Relaxed surfaces of CuLiO2 (R-3m)

Miller indices refer to the conventional cell with roughly a = 2.9 Å, c = 14.1 Å. A slab's termination, or an adsorbate's site, needn't be the most stable one. Unless it was free, the lattice is the bulk crystal's, which may come from another functional.

A (10-14) slab (12 Cu, 12 Li and 24 O atoms), relaxed in r2SCAN:
48
Lattice="2.8881 0 0 0 11.5858 0 0 0 24.4803" pbc="T T F"
O 1.444 1.608 6.957
Cu 0 2.828 7.002
O 1.444 7.4 6.957
Cu 0 8.621 7.002
O 1.444 4.067 7.131
O 1.444 9.86 7.13
Li 0 0.076 7.184
Li 0 5.869 7.183
Li 1.444 1.486 9.195
Cu 1.444 4.26 9.194
O 0 5.654 9.16
Li 1.444 7.279 9.195
Cu 1.444 10.053 9.194
O 0 11.447 9.16
O 0 2.952 9.295
O 0 8.745 9.295
Li 0 2.857 11.232
O 1.444 4.426 11.168
Cu 0 5.771 11.201
Li 0 8.65 11.232
O 1.444 10.219 11.168
Cu 0 11.564 11.201
O 1.444 1.33 11.287
O 1.444 7.122 11.287
O 0 0.043 13.193
Li 1.444 4.309 13.249
O 0 5.836 13.193
Li 1.444 10.102 13.249
Cu 1.444 1.394 13.279
O 0 2.74 13.312
Cu 1.444 7.187 13.279
O 0 8.533 13.312
O 1.444 4.214 15.185
O 1.444 10.007 15.185
O 1.444 1.512 15.32
Cu 0 2.906 15.287
Li 0 5.679 15.285
O 1.444 7.305 15.32
Cu 0 8.699 15.286
Li 0 11.472 15.285
Li 1.444 1.297 17.297
O 0 3.099 17.35
Li 1.444 7.09 17.297
O 0 8.892 17.35
Cu 1.444 4.338 17.478
O 0 5.558 17.523
Cu 1.444 10.131 17.478
O 0 11.351 17.523

A (10-11) slab (20 Cu, 20 Li and 40 O atoms), relaxed in r2SCAN with the first 28 atoms held:
80
Lattice="5.7762 0 0 0 9.6191 0 0 0 26.4564" pbc="T T F"
O 1.444 2.08 11.398
O 4.332 2.08 11.398
O 0 6.889 11.398
O 2.888 6.889 11.398
Li 0 3.489 11.997
Li 2.888 3.489 11.997
Li 1.444 8.298 11.997
Li 4.332 8.298 11.997
O 0 0.088 12.595
O 2.888 0.088 12.595
O 1.444 4.898 12.595
O 4.332 4.898 12.595
Cu 1.444 1.301 13.228
Cu 4.332 1.301 13.228
Cu 0 6.11 13.228
Cu 2.888 6.11 13.228
O 0 2.513 13.861
O 2.888 2.513 13.861
O 1.444 7.323 13.861
O 4.332 7.323 13.861
Li 1.444 3.922 14.46
Li 4.332 3.922 14.46
Li 0 8.732 14.46
Li 2.888 8.732 14.46
O 1.444 0.522 15.058
O 4.332 0.522 15.058
O 0 5.331 15.058
O 2.888 5.331 15.058
Li 0.007 3.135 7.322
Li 4.326 7.945 7.322
O 4.395 4.438 7.55
O 5.713 9.249 7.548
O 1.407 4.401 7.61
O 2.926 9.21 7.61
Cu 1.436 0.59 8.163
Cu 4.316 0.669 8.183
Cu 2.896 5.399 8.163
Cu 0.016 5.478 8.183
O 0.017 1.735 8.723
O 4.315 6.545 8.722
O 2.848 1.629 8.877
O 1.485 6.438 8.877
Li 1.491 3.221 9.608
Li 2.84 8.032 9.606
Li 4.309 3.234 9.656
Li 0.023 8.043 9.659
O 2.906 4.436 10.259
O 5.767 4.436 10.256
O 1.426 9.246 10.258
O 4.342 9.245 10.256
Cu 2.883 0.84 10.773
Cu 5.775 0.852 10.787
Cu 1.449 5.649 10.773
Cu 4.334 5.661 10.786
Cu 2.889 1.75 15.67
Cu 0.005 1.762 15.683
Cu 1.44 6.571 15.683
Cu 4.331 6.559 15.67
O 1.462 2.974 16.198
O 4.323 2.975 16.2
O 2.897 7.784 16.201
O 5.759 7.784 16.198
Li 2.865 4.178 16.797
Li 1.397 8.999 16.849
Li 4.355 8.986 16.801
Li 0.048 4.189 16.85
O 0.041 0.973 17.579
O 1.403 5.782 17.579
O 2.871 0.866 17.734
O 4.35 5.676 17.734
Cu 4.348 1.933 18.274
Cu 1.452 2.012 18.294
Cu 2.872 6.742 18.274
Cu 5.768 6.821 18.294
O 5.739 3.01 18.846
O 1.481 7.82 18.846
O 2.951 2.972 18.908
O 4.269 7.783 18.907
Li 4.338 4.276 19.134
Li 2.881 9.086 19.134

A (10-17) slab (14 Cu, 14 Li and 28 O atoms, net moment 1.1 μB), relaxed in r2SCAN:
56
Lattice="2.8881 0 0 0 15.0327 0 0 0 25.1734" pbc="T T F"
Li 1.444 13.692 7.346
O 0 12.476 7.505
O 1.444 4.885 7.617
Cu 0 3.708 7.789
Cu 1.444 11.19 7.768
O 1.444 2.522 8.045
O 0 10.026 8.084
Li 1.444 8.518 8.619
Li 0 1.173 8.715
O 1.444 14.64 8.976
O 0 7.096 9.116
Cu 1.444 5.76 9.438
Cu 0 13.277 9.483
O 1.444 12.058 9.925
O 0 4.554 9.952
Li 1.444 3.12 10.221
Li 0 10.563 10.204
O 0 1.618 10.656
O 1.444 9.106 10.66
Cu 1.444 0.279 10.953
Cu 0 7.772 10.986
O 1.444 6.476 11.343
O 0 14.014 11.295
Li 0 5.015 11.828
Li 1.444 12.451 11.828
O 1.444 3.523 12.333
O 0 11.026 12.297
Cu 0 2.194 12.587
Cu 1.444 9.71 12.587
O 1.444 0.864 12.84
O 0 8.394 12.876
Li 1.444 6.969 13.346
Li 0 14.405 13.345
O 1.444 12.944 13.83
O 0 5.406 13.878
Cu 1.444 4.108 14.22
Cu 0 11.648 14.188
O 0 2.769 14.517
O 1.444 10.314 14.513
Li 1.444 1.267 14.952
Li 0 8.857 14.969
O 1.444 7.362 15.248
O 0 14.866 15.221
Cu 0 6.143 15.69
Cu 1.444 13.66 15.735
O 0 12.324 16.058
O 1.444 4.78 16.197
Li 0 3.214 16.458
Li 1.444 10.902 16.555
O 1.444 1.865 17.128
O 0 9.394 17.09
Cu 0 0.679 17.384
Cu 1.444 8.23 17.406
O 1.444 14.535 17.556
O 0 6.944 17.668
Li 1.444 5.728 17.827

A (10-17) slab (14 Cu, 14 Li and 28 O atoms), relaxed in r2SCAN with the first 20 atoms held:
56
Lattice="2.8881 0 0 0 15.0327 0 0 0 24.702" pbc="T T F"
O 0 5.466 10.694
O 1.444 12.983 10.694
Cu 1.444 4.136 11.01
Cu 0 11.652 11.01
O 0 2.805 11.327
O 1.444 10.321 11.327
Li 1.444 1.348 11.799
Li 0 8.865 11.799
O 1.444 7.408 12.27
O 0 14.925 12.27
Cu 0 6.078 12.587
Cu 1.444 13.594 12.587
O 1.444 4.747 12.903
O 0 12.263 12.903
Li 0 3.29 13.375
Li 1.444 10.807 13.375
O 1.444 1.834 13.846
O 0 9.35 13.846
Cu 0 0.503 14.163
Cu 1.444 8.02 14.163
Li 1.444 2.563 7.369
Li 0 10.08 7.369
O 0 1.363 7.505
O 1.444 8.879 7.505
Cu 1.444 0.051 7.765
Cu 0 7.568 7.765
O 1.444 6.377 8.058
O 0 13.893 8.058
Li 0 5.045 8.757
Li 1.444 12.562 8.757
O 1.444 3.483 9.023
O 0 11 9.023
Cu 0 2.12 9.485
Cu 1.444 9.636 9.485
O 1.444 0.888 9.908
O 0 8.404 9.908
Li 1.444 6.986 10.242
Li 0 14.502 10.242
O 0 6.683 14.482
O 1.444 14.2 14.482
Li 1.444 5.23 14.97
Li 0 12.747 14.97
O 0 3.744 15.29
O 1.444 11.26 15.29
Cu 1.444 2.484 15.754
Cu 0 10 15.754
O 0 1.136 16.052
O 1.444 8.652 16.052
Li 0 7.258 16.548
Li 1.444 14.775 16.548
O 1.444 5.723 17.044
O 0 13.24 17.044
Cu 0 4.551 17.318
Cu 1.444 12.067 17.318
O 1.444 3.385 17.565
O 0 10.902 17.565

A (10-11) slab (10 Cu, 10 Li and 20 O atoms), relaxed in r2SCAN with the first 16 atoms held:
40
Lattice="2.8881 0 0 0 9.6191 0 0 0 25.8579" pbc="T T F"
Cu 0 0.867 10.765
Cu 1.444 5.677 10.765
O 1.444 2.08 11.398
O 0 6.889 11.398
Li 0 3.489 11.997
Li 1.444 8.298 11.997
O 0 0.088 12.595
O 1.444 4.898 12.595
Cu 1.444 1.301 13.228
Cu 0 6.11 13.228
O 0 2.513 13.861
O 1.444 7.323 13.861
Li 1.444 3.922 14.46
Li 0 8.732 14.46
O 1.444 0.522 15.058
O 0 5.331 15.058
Li 0 3.049 7.439
Li 1.444 7.858 7.439
O 1.444 4.255 7.575
O 0 9.064 7.575
Cu 1.444 0.558 8.179
Cu 0 5.367 8.179
O 0 1.69 8.776
O 1.444 6.5 8.776
Li 1.444 3.196 9.711
Li 0 8.005 9.711
O 0 4.448 10.251
O 1.444 9.258 10.251
Cu 0 1.733 15.69
Cu 1.444 6.543 15.69
O 1.444 2.952 16.249
O 0 7.761 16.249
Li 0 4.18 17.121
Li 1.444 8.989 17.121
O 0 0.923 17.544
O 1.444 5.733 17.544
Cu 1.444 1.958 18.22
Cu 0 6.767 18.22
O 0 2.946 18.791
O 1.444 7.755 18.791

A (01-12) slab (10 Cu, 10 Li and 20 O atoms), relaxed in r2SCAN with the first 12 atoms held:
40
Lattice="2.8881 0 0 0 10.0433 0 0 0 25.8701" pbc="T T F"
O 0 4.937 11.722
O 0 9.959 11.722
O 1.444 2.614 11.788
O 1.444 7.636 11.788
Li 1.444 0.85 12.935
Cu 0 3.361 12.935
Li 1.444 5.871 12.935
Cu 0 8.382 12.935
O 0 1.784 14.148
O 1.444 4.107 14.082
O 0 6.806 14.148
O 1.444 9.128 14.082
O 1.444 4.399 7.211
O 1.444 9.421 7.211
Cu 0 0.077 8.132
Cu 0 5.099 8.132
Li 1.444 2.748 8.374
Li 1.444 7.769 8.374
O 1.444 0.748 9.17
O 1.444 5.77 9.17
O 0 3.285 9.558
O 0 8.306 9.558
Li 0 1.666 10.617
Cu 1.444 4.151 10.565
Li 0 6.687 10.617
Cu 1.444 9.173 10.565
Li 0 0.034 15.254
Cu 1.444 2.57 15.305
Li 0 5.056 15.254
Cu 1.444 7.592 15.305
O 0 3.437 16.312
O 0 8.458 16.312
O 1.444 0.951 16.7
O 1.444 5.973 16.7
Li 1.444 3.974 17.496
Li 1.444 8.995 17.496
Cu 0 1.622 17.738
Cu 0 6.644 17.738
O 1.444 2.322 18.659
O 1.444 7.344 18.659

A (02-21) slab (10 Cu, 10 Li and 20 O atoms, net moment 0.3 μB), relaxed in r2SCAN with the first 15 atoms held:
40
Lattice="2.8881 0 0 -1.444 9.5101 0 0 0 27.203" pbc="T T F"
O 1.444 5.433 11.413
Cu 1.444 9.072 11.733
O 0 3.2 12.053
Li 0 6.639 12.356
O 1.444 0.569 12.658
Cu 1.444 4.207 12.979
O 1.444 7.845 13.299
Li 0 1.775 13.602
O 0 5.214 13.904
Cu 0 8.852 14.224
O 1.444 2.98 14.545
Li 1.444 6.42 14.847
O 0 0.35 15.15
Cu 0 3.988 15.47
O 0 7.626 15.79
O 0 4.234 7.126
Cu 1.444 5.072 7.923
O 1.444 8.713 8.351
Li 0 2.814 8.497
O 0 5.79 8.922
Cu 1.444 0.007 9.168
O 1.444 3.404 9.671
Li 1.444 7.143 9.685
O 0 0.826 10.086
Cu 0 4.46 10.478
O 0 8.04 10.953
Li 1.444 2.07 11.095
Li 1.444 1.539 16.06
O 1.444 5.06 16.271
Cu 1.444 8.651 16.696
Li 0 6.082 17.132
O 0 2.754 17.236
O 1.444 0.201 17.492
Cu 1.444 3.688 18.073
Li 0 1.025 18.456
O 1.444 7.365 18.484
O 0 4.629 18.907
Cu 0 8.297 19.298
Li 1.444 5.704 19.451
O 1.444 9.202 20.026
